Relaxed point defects in ScVO4 (I41/a)

Each is one defect in a periodic cell, named by the atoms that it adds and removes. Nearby atoms may have rearranged, and its site needn't be the most stable one. Unless it was free, the lattice is the bulk crystal's, which may come from another functional.

Sn in place of one V atom (O64Sc16SnV15, charge +1), loosely relaxed in r2SCAN:
96
Lattice="-9.7023 0 0 0 -9.7023 0 -4.8512 -4.8512 10.6206" pbc="T T T"
O -3.739 -5.224 0.445
O -8.47 -0.472 0.439
O -3.625 -0.355 0.425
O -1.187 -6.924 0.475
O -6.047 -6.8 0.453
O -8.607 -5.31 0.48
O -5.941 -1.97 0.478
O -1.094 -2.023 0.477
Sc -9.672 -8.554 1.342
Sc -4.854 -8.477 1.346
V -2.453 -6.064 1.302
Sc -9.681 -3.661 1.335
Sc -4.837 -3.615 1.329
V -2.393 -1.225 1.306
V -7.334 -6.085 1.355
V -7.248 -1.275 1.357
O -6.484 -4.803 2.145
O -6.457 -9.676 2.215
O -1.635 -9.658 2.191
O -1.618 -4.857 2.222
O -8.045 -2.583 2.174
O -3.212 -2.463 2.219
O -8.09 -7.374 2.271
O -3.223 -7.281 2.254
O -8.887 -9.781 3.035
O -4.046 -9.654 3.056
O -5.637 -7.382 3.105
O -8.892 -4.895 3.133
O -4.059 -4.781 3.102
O -10.477 -2.502 3.103
O -5.647 -2.532 3.075
O -10.499 -7.448 3.211
V -4.827 -10.955 3.909
Sc -7.24 -8.608 3.94
V -4.81 -6.103 3.95
V -9.677 -10.966 4.019
Sc -2.487 -8.548 3.974
V -9.679 -6.163 4.014
Sc -7.256 -3.724 3.959
Sc -2.411 -3.662 3.957
O -3.589 -11.747 4.835
O -6.078 -10.23 4.815
O -10.989 -10.147 4.825
O -6.102 -5.355 4.838
O -8.444 -2.215 4.84
O -3.577 -6.857 4.872
O -8.528 -7.066 5.011
O -10.921 -5.462 4.953
O -8.335 -9.616 5.543
O -3.734 -9.323 5.709
O -3.517 -4.428 5.74
O -10.984 -2.868 5.69
O -6.119 -7.747 5.846
O -8.409 -4.502 5.785
O -6.101 -2.959 5.756
O -11.208 -7.898 6.034
Sc -7.225 -11.056 6.564
Sc -12.251 -10.918 6.555
V -4.791 -3.676 6.627
V -9.657 -3.559 6.575
V -4.876 -8.529 6.731
Sn -9.274 -8.386 6.659
Sc -12.117 -5.985 6.749
Sc -7.165 -5.938 6.698
O -11.181 -9.013 7.099
O -4.093 -12.069 7.51
O -8.963 -11.944 7.481
O -5.79 -9.779 7.547
O -5.533 -4.947 7.53
O -3.937 -7.281 7.576
O -10.471 -4.7 7.556
O -8.759 -6.839 7.659
O -8.374 -9.524 8.278
O -11.353 -11.861 8.388
O -13.066 -9.778 8.353
O -12.897 -4.8 8.406
O -6.521 -12.044 8.469
O -6.371 -7.225 8.473
O -11.31 -6.935 8.501
O -7.966 -4.702 8.459
V -12.153 -8.406 9.057
V -12.082 -13.219 9.249
Sc -4.862 -10.906 9.299
V -7.294 -8.435 9.272
Sc -4.748 -6.063 9.337
Sc -9.661 -5.932 9.322
Sc -9.678 -10.962 9.392
V -7.206 -13.276 9.457
O -10.881 -9.226 9.875
O -13.343 -7.766 10.143
O -5.887 -14.154 10.196
O -10.839 -14.011 10.156
O -13.357 -12.535 10.186
O -6.133 -9.338 10.172
O -8.462 -7.625 10.226
O -8.547 -12.474 10.28

Sn in place of one V atom (O64Sc16SnV15, charge +3), relaxed in r2SCAN:
96
Lattice="-9.7023 0 0 0 -9.7023 0 -4.8512 -4.8512 10.6206" pbc="T T T"
O -5.991 -6.865 0.408
O -1.117 -6.825 0.445
O -8.539 -5.285 0.432
O -3.681 -5.277 0.418
O -6.027 -2.007 0.414
O -1.167 -1.992 0.433
O -8.582 -0.456 0.446
O -3.711 -0.413 0.41
Sc -9.7 -8.493 1.345
Sc -4.848 -8.49 1.299
V -7.281 -6.114 1.307
V -2.4 -6.035 1.305
Sc -9.705 -3.64 1.292
Sc -4.852 -3.643 1.349
V -7.304 -1.247 1.307
V -2.427 -1.169 1.313
O -6.48 -9.714 2.203
O -1.638 -9.623 2.225
O -8.061 -7.364 2.221
O -3.22 -7.272 2.201
O -6.464 -4.897 2.237
O -1.632 -4.756 2.179
O -8.074 -2.532 2.177
O -3.242 -2.392 2.235
O -4.052 -9.595 3.023
O -5.645 -7.389 3.026
O -8.914 -9.681 3.146
O -10.489 -7.301 3.145
O -8.91 -4.856 3.096
O -4.058 -4.74 3.068
O -5.649 -2.54 3.064
O -10.501 -2.428 3.094
V -4.792 -10.942 3.849
V -4.916 -6.04 3.854
Sc -7.257 -3.678 3.939
Sc -2.451 -3.603 3.939
V -9.659 -10.972 4.024
Sc -7.169 -8.606 3.951
Sc -2.535 -8.372 3.955
V -9.754 -6.012 4.027
O -8.391 -11.792 4.82
O -3.536 -11.664 4.808
O -5.98 -10.221 4.821
O -3.725 -6.762 4.822
O -6.174 -5.32 4.812
O -11.024 -5.19 4.821
O -10.79 -10.004 5.084
O -8.616 -6.98 5.082
O -8.083 -9.449 5.735
O -3.592 -9.255 5.693
O -6.118 -7.729 5.697
O -11.322 -7.533 5.736
O -8.458 -4.484 5.699
O -10.954 -2.797 5.699
O -3.626 -4.34 5.77
O -6.081 -2.943 5.766
Sn -9.703 -8.491 6.068
Sc -12.254 -10.976 6.547
V -4.851 -8.491 6.603
Sc -7.158 -6.007 6.553
V -9.704 -3.637 6.581
Sc -7.168 -11.01 6.652
Sc -12.23 -5.971 6.652
V -4.854 -3.642 6.733
O -8.902 -12.105 7.486
O -4.054 -12.01 7.546
O -5.553 -9.79 7.509
O -4.148 -7.19 7.504
O -5.655 -4.972 7.548
O -10.504 -4.871 7.489
O -10.187 -9.061 8.027
O -9.205 -7.912 8.025
O -12.729 -9.685 8.293
O -6.667 -7.29 8.303
O -6.425 -12.194 8.395
O -11.314 -11.949 8.359
O -8.093 -5.033 8.361
O -12.982 -4.788 8.395
O -7.906 -9.989 8.495
O -11.496 -6.989 8.494
V -7.291 -13.438 9.243
V -12.113 -13.247 9.242
Sc -9.646 -10.946 9.344
Sc -4.843 -10.895 9.304
V -7.345 -8.545 9.273
V -12.061 -8.433 9.27
Sc -4.866 -6.088 9.3
Sc -9.762 -6.031 9.344
O -10.9 -14.095 10.146
O -8.502 -12.584 10.143
O -5.982 -9.236 10.14
O -13.429 -7.749 10.134
O -6.041 -14.158 10.193
O -13.36 -12.523 10.191
O -10.91 -9.294 10.295
O -8.497 -7.69 10.299

Sn in place of one V atom (O64Sc16SnV15, charge +2, atomic moments summing to 0.9 μB), loosely relaxed in r2SCAN:
96
Lattice="-9.7023 0 0 0 -9.7023 0 -4.8512 -4.8512 10.6206" pbc="T T T"
O -6.05 -6.789 0.446
O -3.732 -5.216 0.439
O -8.468 -0.481 0.435
O -3.627 -0.348 0.427
O -1.181 -6.926 0.477
O -8.596 -5.314 0.472
O -5.947 -1.968 0.469
O -1.094 -2.03 0.475
Sc -9.672 -8.559 1.348
V -2.45 -6.061 1.303
Sc -9.684 -3.668 1.344
Sc -4.831 -3.609 1.334
V -2.392 -1.223 1.304
Sc -4.852 -8.467 1.35
V -7.331 -6.085 1.362
V -7.249 -1.277 1.36
O -6.48 -4.801 2.149
O -6.455 -9.679 2.215
O -1.637 -9.662 2.195
O -1.619 -4.856 2.225
O -8.046 -2.589 2.177
O -3.208 -2.455 2.222
O -8.088 -7.379 2.27
O -3.221 -7.273 2.258
O -8.885 -9.787 3.032
O -4.049 -9.646 3.055
O -5.639 -7.375 3.1
O -8.888 -4.903 3.125
O -4.059 -4.775 3.099
O -10.472 -2.5 3.107
O -5.648 -2.527 3.07
O -10.497 -7.449 3.213
V -4.829 -10.95 3.905
Sc -7.242 -8.608 3.938
V -4.811 -6.097 3.947
V -9.673 -10.963 4.024
Sc -2.487 -8.543 3.971
V -9.677 -6.163 4.013
Sc -7.257 -3.725 3.957
Sc -2.41 -3.658 3.954
O -3.595 -11.744 4.837
O -6.078 -10.23 4.818
O -10.987 -10.142 4.832
O -6.1 -5.356 4.84
O -8.448 -2.22 4.85
O -3.582 -6.855 4.877
O -8.529 -7.068 5.017
O -10.919 -5.456 4.951
O -8.341 -9.624 5.537
O -3.732 -9.319 5.707
O -3.516 -4.424 5.736
O -10.986 -2.866 5.691
O -6.13 -7.751 5.845
O -8.413 -4.502 5.782
O -6.102 -2.961 5.759
O -11.207 -7.895 6.036
Sc -12.245 -10.919 6.533
Sc -7.226 -11.061 6.562
V -4.793 -3.679 6.623
V -9.657 -3.554 6.572
V -4.883 -8.529 6.718
Sn -9.269 -8.385 6.65
Sc -12.123 -5.984 6.718
Sc -7.172 -5.932 6.693
O -11.184 -9.001 7.103
O -4.077 -12.093 7.527
O -8.966 -11.946 7.49
O -5.523 -4.953 7.537
O -5.77 -9.788 7.553
O -3.938 -7.297 7.585
O -10.482 -4.689 7.563
O -8.784 -6.833 7.662
O -8.363 -9.518 8.273
O -11.352 -11.842 8.376
O -13.068 -9.794 8.35
O -12.892 -4.829 8.406
O -6.523 -12.047 8.468
O -6.392 -7.231 8.467
O -11.313 -6.921 8.488
O -7.964 -4.701 8.455
V -12.154 -8.407 9.054
V -12.082 -13.219 9.239
Sc -4.874 -10.925 9.316
V -7.296 -8.441 9.288
Sc -4.769 -6.072 9.349
Sc -9.652 -5.916 9.338
Sc -9.662 -10.957 9.397
V -7.207 -13.278 9.459
O -10.88 -9.221 9.858
O -13.333 -7.772 10.141
O -5.891 -14.157 10.202
O -10.845 -13.997 10.153
O -13.351 -12.551 10.182
O -6.125 -9.341 10.176
O -8.466 -7.618 10.232
O -8.544 -12.473 10.286

Sn in place of one V atom (O128Sc32SnV31, charge -1), relaxed in r2SCAN:
192
Lattice="9.7023 9.7023 0 -9.7023 9.7023 0 0 9.7023 10.6206" pbc="T T T"
O -3.655 4.442 0.43
O -6.042 7.684 0.432
O -1.188 7.672 0.428
O 3.679 7.694 0.432
O 1.116 9.249 0.442
O -5.974 12.551 0.449
O -1.11 12.581 0.44
O -3.672 14.134 0.431
O 1.191 14.157 0.428
O -1.155 2.832 0.454
O 1.174 4.409 0.476
O -8.543 9.296 0.456
O -3.717 9.279 0.46
O 5.982 9.279 0.45
O 3.721 12.549 0.457
O -1.169 17.423 0.478
V -2.407 3.644 1.334
Sc -4.849 6.062 1.325
Sc 0.008 6.051 1.326
Sc 4.854 6.063 1.325
V -2.429 8.502 1.316
V 2.402 8.476 1.308
V 7.264 8.518 1.346
Sc -9.698 10.916 1.334
Sc -4.836 10.918 1.325
Sc 0.002 10.915 1.318
Sc 4.842 10.913 1.327
V -7.257 13.313 1.342
V 2.433 13.325 1.314
V -2.395 13.355 1.307
Sc -0.003 15.78 1.326
V 2.413 18.186 1.334
O -1.633 4.932 2.191
O 1.64 7.193 2.201
O -3.227 7.255 2.22
O -6.458 9.725 2.22
O 3.2 9.745 2.176
O -1.618 9.755 2.195
O -8.031 12.029 2.209
O -3.193 12.083 2.173
O 1.622 12.074 2.195
O 6.465 12.104 2.221
O -6.48 14.591 2.219
O -1.633 14.639 2.201
O 3.231 14.573 2.218
O -3.217 16.941 2.22
O 1.638 16.901 2.194
O -1.662 19.506 2.21
O 0.796 4.848 3.136
O -0.783 7.227 3.095
O 4.06 7.214 3.09
O 0.796 9.749 3.096
O -4.029 9.791 3.083
O 5.627 9.76 3.098
O 4.035 12.037 3.082
O -5.617 12.071 3.101
O -0.791 12.085 3.097
O 8.918 12.113 3.074
O -4.053 14.618 3.089
O 0.79 14.608 3.093
O 5.648 14.637 3.082
O 4.06 16.894 3.083
O -0.789 16.986 3.138
O 0.793 19.427 3.076
V -4.819 8.481 3.918
V 4.821 13.35 3.917
Sc -2.433 6.092 3.974
V -0.004 8.493 3.984
V 4.846 8.487 3.97
Sc -2.419 10.93 3.972
Sc 2.426 10.901 3.973
Sc 7.27 10.96 4.008
V -4.837 13.346 3.972
V 0.012 13.342 3.983
Sc 2.438 15.742 3.973
Sc -7.277 15.753 3.983
Sc -2.418 15.782 3.983
V 0.036 18.211 4.043
Sc 2.442 20.576 4.009
V -0.028 23.029 4.044
O 3.565 9.267 4.839
O -3.553 12.566 4.837
O 6.039 12.584 4.848
O 3.576 14.103 4.845
O 8.411 14.223 4.843
O 1.298 17.314 4.843
O 6.129 17.432 4.846
O 3.667 18.949 4.849
O 1.258 7.687 4.858
O -1.269 9.301 4.852
O 1.275 12.532 4.851
O -6.101 14.138 4.861
O -1.249 14.146 4.86
O -3.594 17.396 4.86
O -1.226 19.053 4.918
O 1.235 22.185 4.916
O -1.399 21.557 5.65
O -3.555 14.977 5.748
O 1.406 19.682 5.652
O -1.281 6.896 5.76
O 1.258 10.109 5.752
O -3.562 10.151 5.769
O -6.077 11.709 5.756
O -1.253 11.721 5.754
O 3.567 11.681 5.766
O 1.286 14.939 5.759
O -8.437 14.961 5.751
O 6.109 15.015 5.753
O 3.599 16.52 5.755
O -6.143 16.555 5.751
O -1.261 16.572 5.754
O -3.615 19.823 5.753
V -0.004 6.078 6.614
Sc -2.432 8.503 6.641
Sc 2.415 8.481 6.632
V 0.002 10.914 6.634
Sc -2.409 13.349 6.63
Sc 2.437 13.329 6.638
Sc 7.262 13.368 6.602
V -4.849 15.765 6.604
V 0.008 15.751 6.616
Sc 2.442 18.167 6.605
Sn 0.001 20.615 6.637
V -4.831 10.92 6.656
Sc -7.245 13.356 6.666
V 4.854 15.767 6.663
Sc -2.449 18.176 6.666
V -4.866 20.61 6.651
O -0.803 9.659 7.518
O -4.018 12.198 7.512
O 0.809 12.171 7.515
O -5.599 14.51 7.515
O -0.76 14.479 7.502
O 4.067 14.474 7.519
O -4.098 17.019 7.514
O 0.795 16.997 7.517
O -8.937 17.052 7.501
O 5.642 17.059 7.521
O -5.679 19.334 7.509
O 4.049 19.354 7.52
O -4.045 21.877 7.516
O -0.793 24.237 7.516
O -0.938 19.215 7.621
O 0.939 22.021 7.619
O 1.62 9.644 8.42
O -1.612 12.187 8.418
O 3.232 12.17 8.411
O -3.183 14.488 8.427
O 1.656 14.476 8.434
O 6.485 14.51 8.412
O -1.667 16.95 8.422
O -6.514 17.043 8.425
O 3.223 17.022 8.412
O 8.053 17.061 8.435
O -3.307 19.321 8.429
O 1.566 19.385 8.354
O 6.476 19.366 8.413
O -1.563 21.846 8.352
O 3.306 21.91 8.428
O 1.671 24.282 8.42
V -2.406 20.583 9.226
V 2.41 20.646 9.228
V -2.419 10.924 9.289
Sc -4.823 13.347 9.296
Sc 0.02 13.337 9.295
V 2.434 15.759 9.303
V 7.275 15.776 9.301
Sc -4.875 18.181 9.299
Sc -0.045 18.178 9.264
Sc 4.839 18.197 9.288
Sc 9.691 18.196 9.298
V -7.274 20.611 9.287
Sc -4.832 23.038 9.285
Sc 0.048 23.052 9.262
V -2.432 15.733 9.355
V 2.437 25.499 9.352
O 3.634 19.823 10.135
O -3.628 21.409 10.133
O 1.172 11.709 10.174
O -1.117 14.946 10.187
O 3.707 14.97 10.181
O 1.158 16.538 10.174
O -3.72 16.56 10.189
O 6.002 16.56 10.182
O -6.007 19.831 10.175
O -1.193 19.827 10.197
O 8.539 19.824 10.175
O 1.197 21.406 10.196
O 6.016 21.404 10.178
O -1.152 24.699 10.172
O 3.726 24.672 10.186
O 1.125 26.288 10.188
